Relaxed surfaces of Ta8SbSe (P42/mmc)

Miller indices refer to the conventional cell with roughly a = 5.3 Å, c = 26.2 Å. A slab's termination, or an adsorbate's site, needn't be the most stable one. Unless it was free, the lattice is the bulk crystal's, which may come from another functional.

A (101) slab (16 Sb, 16 Se and 128 Ta atoms), relaxed in r2SCAN:
160
Lattice="5.2349 0 0 0 53.2138 0 0 0 25.1652" pbc="T T F"
Ta 2.617 6.886 7.81
Ta 2.617 34.02 7.916
Ta 1.325 52.798 7.908
Ta 3.91 52.798 7.908
Ta 0 13.812 7.963
Se 2.617 15.191 8.015
Ta 0 40.466 7.97
Se 2.617 41.884 8.053
Ta 2.617 23.466 8.199
Ta 0 16.401 8.335
Se 0 28.946 8.28
Ta 2.617 50.171 8.335
Se 0 2.08 8.364
Ta 0 43.052 8.381
Sb 2.617 20.471 8.574
Ta 2.617 12.487 8.685
Ta 2.617 39.162 8.694
Sb 2.617 47.149 8.684
Ta 1.342 4.616 8.827
Ta 3.893 4.616 8.827
Ta 0 19.041 8.766
Ta 1.35 31.362 8.769
Ta 3.884 31.362 8.769
Ta 0 45.697 8.829
Sb 0 7.228 8.907
Sb 0 33.891 8.914
Ta 2.617 28.664 9.139
Ta 2.617 1.848 9.283
Ta 0 21.733 9.256
Ta 2.617 17.585 9.38
Ta 2.617 44.265 9.434
Ta 0 48.349 9.42
Ta 1.342 9.667 9.744
Ta 3.893 9.667 9.744
Ta 0 24.278 9.712
Ta 1.346 36.295 9.701
Ta 3.889 36.295 9.701
Ta 2.617 25.661 9.803
Ta 0 50.934 9.772
Ta 0 12.163 9.929
Ta 0 38.809 9.929
Ta 0 26.871 10.187
Ta 2.617 52.223 10.245
Ta 2.617 6.938 10.388
Ta 2.617 33.55 10.403
Ta 0 0.233 10.54
Ta 1.297 14.759 10.452
Ta 3.938 14.759 10.452
Ta 1.297 41.404 10.479
Ta 3.938 41.404 10.479
Ta 2.617 22.765 10.587
Ta 2.617 49.395 10.814
Ta 0 29.425 10.92
Ta 0 2.821 11.048
Sb 0 17.349 10.986
Sb 0 44.003 11.034
Ta 2.617 38.652 11.249
Sb 2.617 4.12 11.33
Ta 2.617 12.015 11.252
Ta 1.302 19.951 11.315
Ta 3.933 19.951 11.315
Sb 2.617 30.735 11.27
Ta 0 32.014 11.346
Ta 0 5.403 11.397
Ta 1.302 46.607 11.429
Ta 3.933 46.607 11.429
Ta 2.617 27.854 11.659
Ta 2.617 1.28 11.95
Ta 0 7.934 11.906
Se 0 22.556 11.91
Ta 0 34.548 11.892
Ta 2.617 17.034 12.127
Ta 2.617 43.614 12.144
Se 0 49.202 12.126
Se 2.617 9.266 12.222
Se 2.617 35.874 12.189
Ta 0 10.498 12.366
Ta 1.329 25.059 12.417
Ta 3.905 25.059 12.417
Ta 0 37.11 12.359
Ta 1.329 51.672 12.748
Ta 3.905 51.672 12.748
Ta 0 13.019 12.799
Ta 0 39.621 12.806
Se 2.617 14.251 12.943
Ta 2.617 6.483 13.038
Se 0 27.528 13.039
Ta 2.617 33.117 13.022
Se 2.617 40.857 12.976
Ta 2.617 22.237 13.216
Se 0 0.961 13.255
Ta 0 15.583 13.26
Ta 0 42.183 13.274
Ta 2.617 48.877 13.506
Ta 1.302 30.123 13.736
Ta 3.933 30.123 13.736
Ta 0 18.114 13.769
Sb 2.617 19.397 13.836
Ta 0 44.717 13.819
Ta 1.302 3.566 13.851
Ta 3.933 3.566 13.851
Ta 2.617 11.502 13.914
Ta 2.617 38.079 13.916
Sb 2.617 45.996 13.895
Ta 0 20.695 14.117
Sb 0 32.728 14.131
Sb 0 6.168 14.179
Ta 0 47.306 14.245
Ta 2.617 27.336 14.351
Ta 2.617 0.752 14.578
Ta 0 23.284 14.625
Ta 1.297 8.758 14.714
Ta 3.938 8.758 14.714
Ta 1.297 35.326 14.686
Ta 3.938 35.326 14.686
Ta 2.617 16.579 14.777
Ta 2.617 43.181 14.762
Ta 2.617 24.508 14.921
Ta 0 49.86 14.978
Ta 0 11.354 15.236
Ta 0 37.922 15.237
Ta 1.342 13.85 15.421
Ta 3.893 13.85 15.421
Ta 0 25.796 15.393
Ta 2.617 51.07 15.362
Ta 1.346 40.436 15.464
Ta 3.889 40.436 15.464
Ta 0 52.453 15.453
Ta 0 28.382 15.745
Ta 2.617 32.465 15.731
Ta 2.617 5.932 15.785
Ta 0 1.784 15.909
Ta 2.617 21.669 15.882
Ta 2.617 48.066 16.026
Sb 0 16.289 16.259
Ta 1.342 18.901 16.338
Ta 3.893 18.901 16.338
Ta 0 31.033 16.336
Sb 0 42.84 16.251
Ta 0 4.476 16.399
Ta 1.35 45.369 16.396
Ta 3.884 45.369 16.396
Ta 2.617 11.03 16.48
Sb 2.617 29.582 16.481
Ta 2.617 37.568 16.471
Sb 2.617 3.046 16.591
Ta 0 7.116 16.83
Se 0 21.437 16.801
Ta 2.617 26.56 16.83
Ta 0 33.678 16.785
Se 0 47.785 16.885
Ta 2.617 0.051 16.966
Se 2.617 34.847 17.112
Se 2.617 8.326 17.15
Ta 0 9.705 17.202
Ta 0 36.265 17.195
Ta 2.617 42.711 17.249
Ta 1.325 23.933 17.258
Ta 3.91 23.933 17.258
Ta 2.617 16.631 17.355

A (118) slab (20 Sb, 20 Se and 160 Ta atoms), relaxed in r2SCAN with the first 74 atoms held:
200
Lattice="7.4033 0 0 0 39.4647 0 0 0 27.3366" pbc="T T F"
Sb 1.851 19.32 11.485
Sb 5.552 39.053 11.485
Ta 2.773 3.408 11.617
Ta 4.63 23.14 11.617
Ta 3.702 17.048 11.705
Ta 3.702 36.78 11.705
Ta 4.612 11.005 11.823
Ta 2.791 30.738 11.823
Se 1.851 14.774 11.924
Se 5.552 34.507 11.924
Ta 6.475 18.585 12.046
Ta 0.929 38.317 12.046
Ta 0 12.537 12.184
Ta 0 32.269 12.184
Ta 6.469 6.499 12.344
Ta 0.934 26.232 12.344
Ta 1.851 10.3 12.445
Ta 5.552 30.032 12.445
Ta 4.636 14.1 12.546
Ta 2.768 33.833 12.546
Ta 3.702 8.063 12.705
Ta 3.702 27.795 12.705
Ta 4.63 2.014 12.844
Ta 2.773 21.747 12.844
Se 1.851 5.825 12.965
Se 5.552 25.558 12.965
Ta 6.493 9.594 13.066
Ta 0.911 29.327 13.066
Ta 0 3.552 13.185
Ta 0 23.284 13.185
Ta 0.929 17.192 13.273
Ta 6.475 36.924 13.273
Sb 1.851 1.279 13.405
Sb 5.552 21.011 13.405
Ta 4.636 5.124 13.556
Ta 2.768 24.856 13.556
Ta 3.702 18.777 13.668
Ta 3.702 38.51 13.668
Ta 2.768 12.698 13.781
Ta 4.636 32.431 13.781
Sb 5.552 16.543 13.932
Sb 1.851 36.275 13.932
Ta 6.475 0.63 14.063
Ta 0.929 20.363 14.063
Ta 0 14.27 14.152
Ta 0 34.003 14.152
Ta 0.911 8.228 14.27
Ta 6.493 27.96 14.27
Se 5.552 11.997 14.371
Se 1.851 31.729 14.371
Ta 2.773 15.808 14.492
Ta 4.63 35.54 14.492
Ta 3.702 9.759 14.631
Ta 3.702 29.492 14.631
Ta 2.768 3.722 14.791
Ta 4.636 23.454 14.791
Ta 5.552 7.522 14.892
Ta 1.851 27.255 14.892
Ta 0.934 11.323 14.993
Ta 6.469 31.055 14.993
Ta 0 5.285 15.152
Ta 0 25.017 15.152
Ta 6.475 18.969 15.291
Ta 0.929 38.702 15.291
Se 5.552 3.048 15.412
Se 1.851 22.78 15.412
Ta 2.791 6.817 15.513
Ta 4.612 26.549 15.513
Ta 3.702 0.774 15.631
Ta 3.702 20.507 15.631
Ta 4.63 14.414 15.72
Ta 2.773 34.146 15.72
Sb 1.851 18.234 15.851
Sb 5.552 37.966 15.851
Ta 6.603 12.489 7.633
Ta 0.8 32.222 7.633
Ta 3.905 13.343 7.846
Ta 1.867 15.913 7.803
Ta 3.498 33.075 7.846
Ta 5.536 35.645 7.803
Ta 4.508 7.791 8.217
Ta 2.895 27.523 8.217
Se 1.947 11.434 8.265
Ta 6.168 15.21 8.26
Se 5.456 31.166 8.265
Ta 1.235 34.942 8.26
Sb 1.794 6.742 8.38
Ta 7.1 8.806 8.398
Sb 5.61 26.475 8.38
Ta 0.304 28.538 8.398
Ta 6.657 3.207 8.618
Ta 0.746 22.939 8.618
Ta 4.018 4.401 8.746
Ta 3.385 24.133 8.746
Ta 4.863 10.668 8.765
Ta 2.541 30.401 8.765
Sb 1.978 2.26 8.87
Sb 5.425 21.992 8.87
Ta 2.984 18.294 8.992
Ta 4.419 38.027 8.992
Ta 6.279 6.169 9.248
Ta 0.261 19.685 9.181
Ta 1.125 25.901 9.248
Ta 7.142 39.417 9.181
Ta 0.861 13.926 9.367
Ta 6.542 33.658 9.367
Ta 4.809 1.679 9.652
Ta 3.61 15.223 9.682
Se 5.609 17.586 9.652
Ta 2.595 21.411 9.652
Ta 3.794 34.956 9.682
Se 1.794 37.318 9.652
Ta 2.828 9.298 9.927
Ta 4.576 29.03 9.927
Ta 5.556 13.098 10.072
Ta 1.007 16.958 10.089
Ta 1.847 32.831 10.072
Ta 6.397 36.69 10.089
Ta 7.396 10.794 10.195
Ta 0.008 30.526 10.195
Ta 0.888 4.787 10.403
Ta 6.516 24.519 10.403
Ta 2.77 12.428 10.65
Ta 4.633 32.16 10.65
Ta 3.687 6.293 10.655
Se 5.523 8.597 10.679
Ta 3.717 26.025 10.655
Se 1.88 28.329 10.679
Ta 2.82 0.272 10.854
Ta 4.584 20.005 10.854
Ta 0.904 7.914 11.041
Ta 6.499 27.647 11.041
Ta 0.037 1.783 11.125
Sb 5.559 4.061 11.077
Ta 7.366 21.516 11.125
Sb 1.844 23.794 11.077
Ta 6.47 15.497 11.333
Ta 0.934 35.23 11.333
Ta 0.937 2.287 16.034
Ta 6.466 22.02 16.034
Ta 7.38 16.029 16.214
Ta 0.024 35.761 16.214
Ta 6.507 9.904 16.3
Sb 1.846 13.75 16.256
Ta 0.896 29.636 16.3
Sb 5.557 33.482 16.256
Ta 4.583 17.552 16.507
Ta 2.82 37.285 16.507
Ta 4.655 5.397 16.697
Se 1.886 9.217 16.659
Ta 3.717 11.52 16.684
Ta 2.749 25.129 16.697
Se 5.518 28.95 16.659
Ta 3.687 31.252 16.684
Ta 6.514 13.03 16.94
Ta 0.889 32.762 16.94
Ta 0.014 7.028 17.139
Ta 7.389 26.76 17.139
Ta 1.858 4.739 17.228
Ta 5.546 24.471 17.228
Ta 6.345 0.884 17.255
Ta 1.058 20.616 17.255
Ta 4.597 8.531 17.416
Ta 2.806 28.264 17.416
Ta 3.819 2.624 17.633
Ta 3.585 22.356 17.633
Ta 2.597 16.135 17.669
Ta 4.807 35.867 17.669
Se 1.738 0.191 17.756
Se 5.666 19.923 17.756
Ta 6.587 3.885 17.934
Ta 0.816 23.618 17.934
Ta 1.12 11.647 18.087
Ta 0.27 17.905 18.137
Ta 6.284 31.38 18.087
Ta 7.134 37.637 18.137
Ta 2.941 19.139 18.27
Ta 4.462 38.872 18.27
Sb 5.439 15.543 18.462
Sb 1.965 35.275 18.462
Ta 2.549 7.175 18.563
Ta 3.396 13.418 18.582
Ta 4.854 26.908 18.563
Ta 4.008 33.15 18.582
Ta 0.754 14.593 18.715
Ta 6.65 34.326 18.715
Ta 0.304 9.028 18.943
Ta 7.099 28.76 18.943
Ta 1.335 2.677 19.036
Sb 5.608 11.081 18.964
Ta 6.068 22.409 19.036
Sb 1.795 30.814 18.964
Se 5.552 6.328 19.111
Ta 2.897 10.03 19.127
Se 1.852 26.06 19.111
Ta 4.507 29.763 19.127
Ta 3.455 4.528 19.461
Ta 3.949 24.261 19.461
Ta 0.804 5.401 19.662
Ta 6.6 25.133 19.662

A (102) slab (12 Sb, 12 Se and 96 Ta atoms), relaxed in r2SCAN with the first 48 atoms held:
120
Lattice="5.2349 0 0 0 28.1094 0 0 0 29.2364" pbc="T T F"
Ta 2.617 10.65 11.792
Se 2.617 7.773 12.07
Ta 2.617 4.865 12.308
Ta 1.304 1.88 12.525
Ta 3.931 1.88 12.525
Ta 0 8.964 12.548
Sb 0 15.995 12.55
Ta 0 23.019 12.548
Ta 2.617 27.094 12.787
Ta 2.617 24.21 13.026
Ta 2.617 21.325 13.265
Sb 0 4.315 13.502
Ta 0 11.346 13.504
Ta 1.304 18.43 13.527
Ta 3.931 18.43 13.527
Ta 0 25.401 13.504
Ta 2.617 15.445 13.744
Se 2.617 12.537 13.982
Ta 2.617 9.66 14.26
Ta 1.297 6.778 14.491
Ta 3.938 6.778 14.491
Ta 0 13.78 14.481
Se 0 20.852 14.499
Ta 0 27.834 14.481
Ta 2.617 3.886 14.746
Sb 2.617 0.966 14.979
Ta 2.617 26.129 15.193
Ta 0 2.153 15.455
Ta 0 9.18 15.455
Ta 0 16.207 15.455
Ta 1.33 23.235 15.455
Ta 3.905 23.235 15.455
Ta 2.617 20.341 15.717
Sb 2.617 17.394 15.932
Ta 2.617 14.474 16.165
Ta 0 4.581 16.43
Ta 1.297 11.582 16.419
Ta 3.938 11.582 16.419
Ta 0 18.635 16.43
Se 0 25.617 16.411
Ta 2.617 8.701 16.65
Se 2.617 5.823 16.928
Ta 2.617 2.915 17.166
Ta 0 7.014 17.406
Sb 0 14.046 17.408
Ta 0 21.069 17.406
Ta 1.304 28.039 17.384
Ta 3.931 28.039 17.384
Sb 0 18.049 7.592
Ta 2.617 7.61 7.717
Ta 2.617 1.086 7.883
Ta 1.339 3.775 7.863
Ta 3.896 3.775 7.863
Ta 0 24.708 7.912
Ta 0 10.331 8.033
Ta 2.617 26.102 8.096
Sb 0 6.346 8.4
Ta 2.617 23.47 8.38
Ta 0 13.016 8.812
Ta 2.617 17.847 8.789
Ta 1.347 20.449 8.837
Ta 3.888 20.449 8.837
Ta 0 27.159 8.822
Ta 2.617 11.463 9.232
Se 2.617 14.278 9.17
Ta 0 1.651 9.409
Ta 0 15.665 9.637
Ta 2.617 5.767 9.711
Ta 1.311 8.674 9.763
Ta 3.924 8.674 9.763
Se 0 22.789 9.828
Sb 2.617 2.834 10.194
Ta 2.617 28.015 10.218
Ta 0 4.097 10.547
Ta 0 18.122 10.541
Ta 0 11.104 10.641
Ta 1.323 25.159 10.628
Ta 3.912 25.159 10.628
Ta 2.617 22.302 10.844
Ta 2.617 16.425 11.156
Sb 2.617 19.342 11.166
Ta 1.299 13.531 11.543
Ta 3.936 13.531 11.543
Ta 0 6.503 11.551
Ta 0 20.548 11.624
Se 0 27.523 11.631
Ta 2.617 25.133 17.736
Ta 2.617 22.255 17.852
Ta 2.617 19.33 18.126
Sb 0 2.4 18.265
Ta 0 23.489 18.276
Ta 0 9.409 18.381
Ta 1.309 16.47 18.437
Ta 3.926 16.47 18.437
Se 2.617 10.661 18.724
Ta 2.617 13.535 18.693
Ta 2.617 7.706 19.131
Se 0 18.918 19.125
Ta 1.287 4.861 19.199
Ta 3.948 4.861 19.199
Ta 0 25.929 19.272
Ta 0 11.875 19.51
Ta 2.617 1.858 19.733
Ta 1.35 21.235 20.138
Ta 3.885 21.235 20.138
Ta 2.617 23.929 20.11
Sb 2.617 27.073 20.051
Ta 0 0.434 20.168
Ta 0 14.412 20.237
Ta 0 7.123 20.44
Ta 2.617 18.379 20.61
Ta 2.617 12.304 20.949
Ta 0 3.04 21.005
Ta 1.344 9.591 21.019
Ta 3.891 9.591 21.019
Ta 0 17.046 20.968
Se 0 23.544 20.988
Sb 2.617 15.454 21.084
Se 2.617 3.884 21.511
Ta 2.617 6.628 21.455

A (001) slab (4 Sb, 4 Se and 32 Ta atoms), relaxed in r2SCAN with the first 24 atoms held:
40
Lattice="5.2349 0 0 0 5.2349 0 0 0 39.6694" pbc="T T F"
Se 2.617 0 12.605
Ta 1.297 2.617 12.626
Ta 3.938 2.617 12.626
Ta 0 0 13.944
Ta 2.617 1.304 15.215
Ta 2.617 3.931 15.215
Sb 0 2.617 15.281
Ta 0 0 16.56
Sb 2.617 0 17.839
Ta 1.304 2.617 17.904
Ta 3.931 2.617 17.904
Ta 0 0 19.176
Ta 2.617 1.297 20.493
Se 0 2.617 20.514
Ta 2.617 3.938 20.493
Ta 0 0 21.798
Ta 2.617 0 23.081
Ta 1.33 2.617 23.081
Ta 3.905 2.617 23.081
Ta 0 0 24.365
Se 0 2.617 25.649
Ta 2.617 1.297 25.669
Ta 2.617 3.938 25.669
Ta 0 0 26.987
Se 2.617 0 7.591
Ta 1.297 2.617 7.675
Ta 3.938 2.617 7.675
Ta 0 0 8.567
Ta 2.617 1.326 10.075
Ta 0 2.617 10.074
Ta 2.617 3.909 10.075
Ta 0 0 11.274
Sb 2.617 0 28.275
Ta 1.295 2.617 28.301
Ta 3.94 2.617 28.301
Ta 0 0 29.624
Ta 2.617 1.272 30.848
Ta 2.617 3.963 30.848
Sb 0 2.617 31.036
Ta 0 0 32.124

A (102) slab (12 Sb, 12 Se and 96 Ta atoms), relaxed in r2SCAN with the first 48 atoms held:
120
Lattice="5.2349 0 0 0 28.1094 0 0 0 29.1968" pbc="T T F"
Ta 0 6.531 11.81
Ta 1.297 13.532 11.799
Ta 3.938 13.532 11.799
Ta 0 20.585 11.81
Se 0 27.567 11.791
Ta 2.617 10.65 12.03
Se 2.617 7.773 12.308
Ta 2.617 4.865 12.547
Ta 1.304 1.88 12.764
Ta 3.931 1.88 12.764
Ta 0 8.964 12.786
Sb 0 15.995 12.788
Ta 0 23.019 12.786
Ta 2.617 27.094 13.025
Ta 2.617 24.21 13.264
Ta 2.617 21.325 13.504
Sb 0 4.315 13.741
Ta 0 11.346 13.742
Ta 0 25.401 13.742
Ta 1.304 18.43 13.765
Ta 3.931 18.43 13.765
Ta 2.617 15.445 13.982
Se 2.617 12.537 14.221
Ta 2.617 9.66 14.499
Ta 1.297 6.778 14.73
Ta 3.938 6.778 14.73
Ta 0 13.78 14.719
Se 0 20.852 14.737
Ta 0 27.834 14.719
Ta 2.617 3.886 14.984
Sb 2.617 0.966 15.217
Ta 2.617 26.129 15.432
Ta 0 2.153 15.694
Ta 0 9.18 15.694
Ta 0 16.207 15.694
Ta 1.33 23.235 15.694
Ta 3.905 23.235 15.694
Ta 2.617 20.341 15.955
Sb 2.617 17.394 16.17
Ta 2.617 14.474 16.403
Se 0 25.617 16.65
Ta 0 4.581 16.668
Ta 1.297 11.582 16.657
Ta 3.938 11.582 16.657
Ta 0 18.635 16.668
Ta 2.617 8.701 16.889
Se 2.617 5.823 17.166
Ta 2.617 2.915 17.405
Ta 2.617 6.5 7.647
Se 2.617 9.569 7.723
Sb 0 18.057 7.844
Ta 2.617 1.139 8.141
Ta 1.366 3.895 8.067
Ta 3.869 3.895 8.067
Ta 0 24.712 8.138
Ta 0 10.539 8.221
Ta 2.617 26.132 8.337
Ta 2.617 23.479 8.618
Sb 0 6.344 8.795
Ta 0 13.084 9.044
Ta 2.617 17.859 9.039
Ta 0 27.174 9.022
Ta 1.347 20.465 9.068
Ta 3.888 20.465 9.068
Ta 2.617 11.669 9.484
Se 2.617 14.425 9.458
Ta 0 1.635 9.732
Ta 0 15.698 9.893
Ta 1.296 8.674 9.969
Ta 3.939 8.674 9.969
Ta 2.617 5.85 10.109
Se 0 22.809 10.062
Sb 2.617 2.882 10.423
Ta 2.617 28.045 10.452
Ta 0 4.11 10.786
Ta 0 18.145 10.794
Ta 0 11.106 10.877
Ta 1.324 25.173 10.86
Ta 3.911 25.173 10.86
Ta 2.617 22.319 11.08
Ta 2.617 16.466 11.429
Sb 2.617 19.367 11.405
Ta 0 7.032 17.644
Ta 0 21.108 17.582
Sb 0 14.022 17.653
Ta 1.304 28.045 17.707
Ta 3.93 28.045 17.707
Ta 2.617 25.153 17.997
Ta 2.617 22.271 18.09
Ta 2.617 19.338 18.362
Sb 0 2.412 18.503
Ta 0 23.503 18.517
Ta 0 9.415 18.612
Ta 1.308 16.469 18.675
Ta 3.927 16.469 18.675
Ta 2.617 13.543 18.934
Se 2.617 10.661 18.963
Se 0 18.937 19.344
Ta 2.617 7.73 19.358
Ta 1.294 4.849 19.478
Ta 3.941 4.849 19.478
Ta 0 25.93 19.542
Ta 0 11.878 19.75
Ta 2.617 1.965 19.996
Ta 0 0.448 20.434
Ta 1.349 21.24 20.361
Ta 3.886 21.24 20.361
Ta 2.617 23.943 20.357
Sb 2.617 27.108 20.356
Ta 0 14.42 20.477
Ta 0 7.108 20.695
Ta 2.617 18.382 20.845
Ta 0 3.013 21.206
Ta 2.617 12.311 21.186
Ta 0 17.061 21.203
Se 0 23.537 21.229
Ta 1.341 9.594 21.255
Ta 3.894 9.594 21.255
Sb 2.617 15.46 21.322
Ta 2.617 6.731 21.684

A (101) slab (8 Sb, 8 Se and 64 Ta atoms), relaxed in r2SCAN with the first 32 atoms held:
80
Lattice="5.2349 0 0 0 26.6069 0 0 0 24.9019" pbc="T T F"
Ta 0 12.273 10.521
Ta 2.617 25.577 10.521
Ta 0 0.228 10.774
Ta 2.617 6.939 10.79
Ta 1.297 14.811 11.031
Ta 3.938 14.811 11.031
Ta 0 2.799 11.29
Ta 2.617 22.784 11.283
Sb 2.617 4.11 11.553
Sb 0 17.414 11.553
Ta 0 5.364 11.805
Ta 2.617 12.02 11.784
Ta 1.304 19.986 12.069
Ta 3.931 19.986 12.069
Ta 2.617 1.252 12.302
Ta 0 7.929 12.319
Se 2.617 9.242 12.583
Se 0 22.545 12.583
Ta 0 10.5 12.835
Ta 2.617 17.091 12.827
Ta 1.33 25.062 13.088
Ta 3.905 25.062 13.088
Ta 2.617 6.426 13.348
Ta 0 13.017 13.34
Se 0 0.972 13.593
Se 2.617 14.275 13.593
Ta 0 15.588 13.856
Ta 2.617 22.265 13.874
Ta 1.304 3.531 14.106
Ta 3.931 3.531 14.106
Ta 2.617 11.497 14.392
Ta 0 18.153 14.371
Se 2.617 10.225 7.755
Ta 2.617 17.909 7.825
Se 0 23.665 7.758
Ta 0 11.195 8.042
Ta 2.617 6.928 8.203
Ta 1.327 26.111 8.198
Ta 3.907 26.111 8.198
Ta 0 13.868 8.366
Se 0 2.075 8.599
Se 2.617 15.27 8.575
Ta 2.617 23.494 8.692
Ta 0 16.551 8.813
Ta 1.342 4.613 9.108
Ta 3.893 4.613 9.108
Ta 2.617 12.572 9.086
Ta 0 19.085 9.261
Sb 2.617 20.466 9.272
Sb 0 7.18 9.399
Ta 2.617 1.805 9.557
Ta 0 21.737 9.897
Ta 1.295 9.705 10.138
Ta 3.94 9.705 10.138
Ta 2.617 17.629 10.269
Ta 0 24.307 10.394
Sb 0 6.116 14.519
Sb 2.617 19.416 14.496
Ta 2.617 0.766 14.919
Ta 0 20.729 14.923
Ta 1.294 8.708 15.052
Ta 3.941 8.708 15.052
Ta 0 23.331 15.284
Ta 2.617 16.594 15.554
Ta 2.617 24.497 15.736
Ta 0 11.194 15.836
Ta 0 25.882 15.855
Ta 1.327 13.738 15.958
Ta 3.908 13.738 15.958
Ta 2.617 5.976 16.058
Ta 0 1.824 16.244
Ta 2.617 21.581 16.411
Ta 0 4.528 16.756
Sb 0 16.233 16.82
Sb 2.617 3.096 16.902
Ta 2.617 11.054 16.862
Ta 1.33 18.893 16.907
Ta 3.905 18.893 16.907
Ta 0 7.181 17.067
Ta 2.617 0.107 17.315

A (103) slab (12 Sb, 12 Se and 96 Ta atoms), relaxed in r2SCAN with the first 46 atoms held:
120
Lattice="5.2349 0 0 0 30.4493 0 0 0 28.3193" pbc="T T F"
Ta 1.297 12.042 11.689
Ta 3.938 12.042 11.689
Ta 0 7.375 11.935
Ta 2.617 14.937 11.9
Sb 0 2.633 12.135
Sb 2.617 17.858 12.135
Ta 2.617 20.801 12.394
Ta 0 28.395 12.369
Ta 1.33 23.699 12.597
Ta 3.905 23.699 12.597
Ta 0 19.003 12.825
Ta 2.617 26.598 12.8
Sb 0 14.316 13.058
Sb 2.617 29.541 13.058
Ta 2.617 2.012 13.294
Ta 0 9.574 13.259
Ta 1.297 4.907 13.504
Ta 3.938 4.907 13.504
Ta 0 0.187 13.718
Ta 2.617 7.789 13.736
Se 2.617 10.674 13.921
Se 0 25.899 13.921
Ta 2.617 13.583 14.15
Ta 0 21.25 14.177
Ta 1.304 16.564 14.411
Ta 3.931 16.564 14.411
Ta 0 11.821 14.611
Ta 2.617 19.463 14.615
Ta 0 7.125 14.839
Ta 2.617 22.349 14.839
Ta 0 2.429 15.067
Ta 2.617 25.235 15.063
Ta 1.304 28.135 15.267
Ta 3.931 28.135 15.267
Ta 2.617 0.667 15.529
Ta 0 23.449 15.501
Se 2.617 3.575 15.758
Se 0 18.8 15.758
Ta 2.617 6.461 15.942
Ta 0 14.062 15.96
Ta 1.297 9.342 16.174
Ta 3.938 9.342 16.174
Ta 0 4.675 16.42
Ta 2.617 12.237 16.384
Sb 2.617 15.158 16.62
Sb 0 30.382 16.62
Sb 2.617 20.685 7.614
Sb 0 5.34 7.683
Ta 0 9.693 7.732
Ta 2.617 23.778 7.989
Ta 0 0.162 8.161
Sb 2.617 1.775 8.332
Ta 1.36 26.464 8.311
Ta 3.875 26.464 8.311
Ta 2.617 29.324 8.256
Sb 0 16.967 8.537
Ta 0 21.473 8.554
Ta 2.617 4.927 8.811
Ta 0 12.021 8.869
Ta 2.617 10.485 9.069
Ta 0 2.756 9.222
Ta 1.295 7.585 9.207
Ta 3.94 7.585 9.207
Se 2.617 13.298 9.521
Ta 0 23.947 9.49
Ta 2.617 16.521 9.665
Se 0 28.501 9.699
Ta 1.304 19.247 9.993
Ta 3.931 19.247 9.993
Ta 2.617 22.213 10.092
Ta 0 14.447 10.166
Ta 0 9.803 10.42
Ta 2.617 25.069 10.402
Ta 0 5.066 10.588
Ta 2.617 27.986 10.59
Ta 1.309 0.395 10.732
Ta 3.926 0.395 10.732
Ta 2.617 3.342 10.938
Ta 0 26.098 11.058
Se 2.617 6.188 11.329
Se 0 21.537 11.343
Ta 2.617 9.185 11.453
Ta 0 16.713 11.471
Ta 0 25.758 16.848
Ta 2.617 18.094 16.994
Ta 1.323 21.026 17.082
Ta 3.912 21.026 17.082
Ta 0 16.397 17.215
Ta 2.617 23.885 17.302
Sb 2.617 26.85 17.445
Sb 0 11.552 17.483
Ta 0 6.887 17.764
Ta 2.617 29.698 17.843
Ta 1.293 2.227 17.891
Ta 3.942 2.227 17.891
Ta 2.617 5.068 18.231
Se 0 23.264 18.214
Se 2.617 8.02 18.257
Ta 0 28.031 18.466
Ta 0 18.705 18.649
Ta 1.29 13.795 18.775
Ta 3.945 13.795 18.775
Ta 2.617 10.932 18.856
Ta 2.617 16.633 19.171
Ta 0 9.197 19.263
Ta 0 4.253 19.409
Ta 2.617 19.675 19.415
Ta 0 0.091 19.484
Ta 2.617 22.361 19.541
Ta 1.361 25.4 19.565
Ta 3.874 25.4 19.565
Ta 0 21.062 19.828
Se 0 16.099 19.864
Ta 2.617 28.063 19.947
Se 2.617 0.797 20.112
Ta 0 11.595 20.252
Ta 2.617 3.627 20.364
Ta 1.344 6.564 20.4
Ta 3.891 6.564 20.4
Ta 2.617 9.119 20.715
